Relaxed crystal structures

YZrSn (Pnma), relaxed in r2SCAN:
{"group": "Pnma", "cell": {"a": 7.824, "b": 4.285, "c": 9.448}, "sites": [["Y", "4c", 0.0496, 0.25, 0.1696], ["Sn", "4c", 0.2467, 0.25, 0.8584], ["Zr", "4c", 0.1234, 0.25, 0.5531]]}

YZrSn (Pnma), no spin, relaxed in r2SCAN:
{"group": "Pnma", "cell": {"a": 7.929, "b": 4.326, "c": 9.212}, "sites": [["Y", "4c", 0.0459, 0.25, 0.1743], ["Sn", "4c", 0.2458, 0.25, 0.8674], ["Zr", "4c", 0.1215, 0.25, 0.5583]]}

YHfSn (Pnma), relaxed in r2SCAN:
{"group": "Pnma", "cell": {"a": 7.767, "b": 4.289, "c": 9.297}, "sites": [["Y", "4c", 0.0494, 0.25, 0.1725], ["Sn", "4c", 0.2456, 0.25, 0.8598], ["Hf", "4c", 0.1224, 0.25, 0.5521]]}

LuZrSn (Pnma), relaxed in r2SCAN:
{"group": "Pnma", "cell": {"a": 7.698, "b": 4.227, "c": 9.326}, "sites": [["Lu", "4c", 0.0531, 0.25, 0.1743], ["Sn", "4c", 0.2387, 0.25, 0.8616], ["Zr", "4c", 0.1239, 0.25, 0.5553]]}

GdHfSn (Pnma), relaxed in r2SCAN:
{"group": "Pnma", "cell": {"a": 7.853, "b": 4.261, "c": 9.384}, "sites": [["Gd", "4c", 0.0467, 0.25, 0.1666], ["Sn", "4c", 0.254, 0.25, 0.858], ["Hf", "4c", 0.1244, 0.25, 0.5541]]}
